Relaxed structures: P63/mmc Nb2GaC(0001) on Fm-3m Co(111)

4 cells of Nb2GaC(0001) on 7 of Co(111), with [2-1-10] along [2-31]; the film is strained by +4.8% and +4.8% in the plane and −5.1% along its normal. The learned potential PET-MAD placed the film on the substrate, for up to three pairs of terminations. DFT then relaxed up to 6 Å on each side of the interface, with the rest of the substrate held and the rest of the film rigid, and the same atoms of each slab alone.

The interface (8 C, 42 Co, 8 Ga and 16 Nb atoms), relaxed in r2SCAN+rVV10:
74
Lattice="-1.2382 6.4341 0 -4.953 -4.2894 0 0 0 38.4" pbc="T T F"
Co -4.953 -1.43 7.662
Co -2.477 -1.43 7.662
Co -3.715 0.715 7.662
Co -1.238 0.715 7.662
Co -4.953 2.86 7.662
Co -2.477 2.86 7.662
Co -1.238 5.004 7.662
Co -4.953 -2.86 9.684
Co -3.715 -0.715 9.684
Co -1.238 -0.715 9.684
Co -4.953 1.43 9.684
Co -2.477 1.43 9.684
Co -3.715 3.574 9.684
Co -1.238 3.575 9.684
Co -3.715 -2.145 11.707
Co -4.953 0 11.707
Co -2.477 0 11.707
Co 0 0 11.707
Co -3.715 2.145 11.707
Co -1.238 2.145 11.707
Co -2.477 4.289 11.707
Co -4.952 -1.43 13.709
Co -2.468 -1.433 13.725
Co -3.716 0.719 13.711
Co -1.244 0.71 13.725
Co -4.947 2.858 13.71
Co -2.479 2.854 13.71
Co -1.238 5.012 13.724
Co -4.929 -2.871 15.698
Co -3.712 -0.688 15.7
Co -4.942 1.433 15.744
Co -2.481 1.438 15.744
Co -3.719 3.567 15.745
Co -1.26 3.564 15.698
Co -1.237 -0.714 15.797
Co -3.706 -2.065 17.677
Co -5.019 -0.029 17.669
Co -1.171 2.106 17.666
Co -2.489 0.04 17.792
Co -6.148 2.144 17.791
Co -3.713 2.144 17.789
Co -2.496 4.25 17.788
Nb -3.717 -2.929 20.002
Nb -1.23 -0.737 20.006
Nb -4.276 0.351 20.001
Nb -1.886 2.513 20
C -3.086 -1.117 21.146
C -0.629 1.056 21.146
C -1.213 4.277 21.144
C -3.707 2.12 21.176
Nb -4.946 -1.455 22.297
Nb -2.464 0.69 22.317
Nb -5.566 1.756 22.318
Nb -3.091 3.908 22.318
Ga -3.707 -2.885 24.385
Ga -1.23 -0.74 24.385
Ga -4.326 0.332 24.385
Ga -1.849 2.477 24.385
Nb -4.947 -1.455 26.448
Nb -2.471 0.69 26.448
Nb -5.566 1.762 26.448
Nb -3.09 3.907 26.448
C -3.091 -1.098 27.6
C -0.614 1.047 27.6
C -3.71 2.119 27.6
C -1.233 4.264 27.6
Nb -3.708 -2.885 28.755
Nb -1.232 -0.74 28.755
Nb -4.327 0.332 28.755
Nb -1.851 2.477 28.755
Ga -4.939 -1.458 30.805
Ga -2.462 0.687 30.805
Ga -5.558 1.759 30.805
Ga -3.082 3.904 30.805

The strained slab of P63/mmc Nb2GaC(0001) alone (8 C, 8 Ga and 16 Nb atoms), relaxed in r2SCAN+rVV10:
32
Lattice="-1.2382 6.4341 0 -4.953 -4.2894 0 0 0 24" pbc="T T F"
Nb -3.703 -2.88 6.623
Nb -1.227 -0.735 6.623
Nb -4.322 0.337 6.623
Nb -1.846 2.482 6.623
C -3.086 -1.096 7.692
C -0.609 1.048 7.692
C -3.705 2.121 7.692
C -1.228 4.266 7.692
Nb -4.944 -1.457 8.866
Nb -2.468 0.687 8.866
Nb -5.563 1.76 8.866
Nb -3.087 3.904 8.866
Ga -3.704 -2.885 10.947
Ga -1.228 -0.741 10.947
Ga -4.323 0.332 10.947
Ga -1.847 2.476 10.947
Nb -4.945 -1.455 13.01
Nb -2.469 0.69 13.01
Nb -5.564 1.762 13.01
Nb -3.088 3.907 13.01
C -3.088 -1.098 14.162
C -0.612 1.046 14.162
C -3.707 2.119 14.162
C -1.231 4.264 14.162
Nb -3.706 -2.885 15.317
Nb -1.23 -0.74 15.317
Nb -4.325 0.332 15.317
Nb -1.849 2.477 15.317
Ga -4.937 -1.458 17.367
Ga -2.46 0.687 17.367
Ga -5.556 1.759 17.367
Ga -3.079 3.904 17.367

The interface (8 C, 42 Co, 8 Ga and 16 Nb atoms), relaxed in r2SCAN+rVV10:
74
Lattice="-1.2382 6.4341 0 -4.953 -4.2894 0 0 0 36" pbc="T T F"
Co -4.953 -1.43 6.578
Co -2.477 -1.43 6.578
Co -3.715 0.715 6.578
Co -1.238 0.715 6.578
Co -4.953 2.86 6.578
Co -2.477 2.86 6.578
Co -1.238 5.004 6.578
Co -4.953 -2.86 8.6
Co -3.715 -0.715 8.6
Co -1.238 -0.715 8.6
Co -4.953 1.43 8.6
Co -2.477 1.43 8.6
Co -3.715 3.574 8.6
Co -1.238 3.575 8.6
Co -3.715 -2.145 10.622
Co -4.953 0 10.622
Co -2.477 0 10.622
Co 0 0 10.622
Co -3.715 2.145 10.622
Co -1.238 2.145 10.622
Co -2.477 4.289 10.622
Co -4.949 -1.432 12.632
Co -2.478 -1.432 12.632
Co -3.712 0.711 12.635
Co -1.235 0.717 12.635
Co -4.952 2.861 12.631
Co -2.479 2.859 12.635
Co -1.237 5.003 12.618
Co -1.244 -0.728 14.628
Co -4.959 1.444 14.629
Co -1.223 3.578 14.628
Co -4.945 -2.852 14.671
Co -3.712 -0.724 14.673
Co -2.475 1.431 14.663
Co -3.723 3.578 14.672
Co -4.945 0.043 16.602
Co -2.45 -0.008 16.637
Co -0.037 -0.015 16.599
Co -3.729 2.131 16.639
Co -1.24 2.171 16.639
Co -2.442 4.265 16.6
Co -3.713 -2.144 16.723
Ga -2.146 -1.481 18.678
Ga -5.077 -1.119 18.68
Ga -2.478 1.424 18.674
Ga -5.159 2.589 18.678
Nb -1.228 0.004 20.796
Nb -4.332 1.046 20.796
Nb -1.879 3.213 20.796
Nb -3.716 -2.154 20.864
C -1.24 4.997 21.936
C -3.076 -0.354 21.956
C -0.641 1.795 21.955
C -3.719 2.826 21.958
Nb -4.964 -0.719 23.114
Nb -2.477 1.423 23.114
Nb -5.572 2.485 23.115
Nb -3.092 4.646 23.114
Ga -3.717 -2.153 25.185
Ga -1.24 -0.009 25.185
Ga -4.336 1.064 25.185
Ga -1.859 3.208 25.185
Nb -4.955 -0.723 27.277
Nb -2.478 1.422 27.277
Nb -5.574 2.494 27.277
Nb -3.097 4.639 27.277
C -3.097 -0.366 28.383
C -0.621 1.779 28.383
C -3.716 2.851 28.383
C -1.24 4.996 28.383
Nb -3.716 -2.154 29.498
Nb -1.239 -0.009 29.498
Nb -4.335 1.063 29.498
Nb -1.858 3.208 29.498

The strained slab of P63/mmc Nb2GaC(0001) alone (8 C, 8 Ga and 16 Nb atoms), relaxed in r2SCAN+rVV10:
32
Lattice="-1.2382 6.4341 0 -4.953 -4.2894 0 0 0 24" pbc="T T F"
Ga -2.467 1.441 6.511
Ga -5.145 -1.365 6.56
Ga -2.417 -1.223 6.555
Ga -4.803 2.704 6.58
Nb -1.216 0.031 8.646
Nb -4.32 1.01 8.646
Nb -1.916 3.211 8.644
Nb -3.72 -2.154 8.806
C -1.242 4.994 9.797
C -3.068 -0.335 9.855
C -0.668 1.789 9.852
C -3.71 2.808 9.857
Nb -4.972 -0.717 10.994
Nb -2.479 1.422 10.997
Nb -5.576 2.475 10.999
Nb -3.086 4.647 10.998
Ga -3.719 -2.154 13.066
Ga -1.242 -0.009 13.066
Ga -4.338 1.063 13.066
Ga -1.861 3.208 13.066
Nb -4.957 -0.724 15.158
Nb -2.481 1.421 15.158
Nb -5.576 2.493 15.158
Nb -3.1 4.638 15.158
C -3.099 -0.367 16.264
C -0.623 1.778 16.264
C -3.719 2.85 16.264
C -1.242 4.995 16.264
Nb -3.718 -2.154 17.379
Nb -1.241 -0.01 17.379
Nb -4.337 1.063 17.379
Nb -1.86 3.207 17.379
